Relaxed crystal structures

GdCoB4 (Pbam), relaxed in r2SCAN:
{"group": "Pbam", "cell": {"a": 5.918, "b": 11.466, "c": 3.428}, "sites": [["Gd", "4g", 0.1265, 0.1505, 0], ["Co", "4g", 0.1329, 0.4119, 0], ["B", "4h", 0.022, 0.6892, 0.5], ["B", "4h", 0.1115, 0.5459, 0.5], ["B", "4h", 0.1405, 0.967, 0.5], ["B", "4h", 0.2188, 0.8166, 0.5]]}

UVB4 (Pbam), no spin, relaxed in r2SCAN:
{"group": "Pbam", "cell": {"a": 5.885, "b": 11.402, "c": 3.533}, "sites": [["U", "4g", 0.1259, 0.1509, 0], ["V", "4g", 0.1274, 0.4157, 0], ["B", "4h", 0.0267, 0.6927, 0.5], ["B", "4h", 0.1152, 0.5468, 0.5], ["B", "4h", 0.1339, 0.9671, 0.5], ["B", "4h", 0.2142, 0.8131, 0.5]]}

NpVB4 (Pbam), relaxed in r2SCAN:
{"group": "Pbam", "cell": {"a": 5.973, "b": 11.569, "c": 3.536}, "sites": [["Np", "4g", 0.1262, 0.1516, 0], ["V", "4g", 0.1245, 0.4168, 0], ["B", "4h", 0.0238, 0.6916, 0.5], ["B", "4h", 0.114, 0.5468, 0.5], ["B", "4h", 0.1354, 0.9668, 0.5], ["B", "4h", 0.2171, 0.8147, 0.5]]}

NpAlB4 (Pbam), relaxed in r2SCAN:
{"group": "Pbam", "cell": {"a": 5.947, "b": 11.519, "c": 3.607}, "sites": [["Np", "4g", 0.1266, 0.1506, 0], ["Al", "4g", 0.1376, 0.4093, 0], ["B", "4h", 0.0262, 0.6935, 0.5], ["B", "4h", 0.1136, 0.5471, 0.5], ["B", "4h", 0.1323, 0.9692, 0.5], ["B", "4h", 0.2096, 0.8123, 0.5]]}

NpCoB4 (Pbam), no spin, relaxed in r2SCAN:
{"group": "Pbam", "cell": {"a": 5.853, "b": 11.357, "c": 3.295}, "sites": [["Np", "4g", 0.1258, 0.1506, 0], ["Co", "4g", 0.1303, 0.4137, 0], ["B", "4h", 0.0264, 0.693, 0.5], ["B", "4h", 0.115, 0.5468, 0.5], ["B", "4h", 0.1337, 0.9651, 0.5], ["B", "4h", 0.2176, 0.8122, 0.5]]}

NpCoB4 (Cmmm), relaxed in r2SCAN:
{"group": "Cmmm", "cell": {"a": 7.262, "b": 9.335, "c": 3.372}, "sites": [["Np", "4i", 0, 0.3002, 0], ["Co", "4g", 0.1765, 0, 0], ["B", "4h", 0.3725, 0, 0.5], ["B", "8q", 0.2228, 0.1548, 0.5], ["B", "4j", 0, 0.0908, 0.5]]}

NpCoB4 (P6/mmm), relaxed in r2SCAN:
{"group": "P6/mmm", "cell": {"a": 3.121, "c": 6.526}, "sites": [["Np", "1a", 0, 0, 0], ["Co", "1b", 0, 0, 0.5], ["B", "4h", "1/3", "2/3", 0.3014]]}
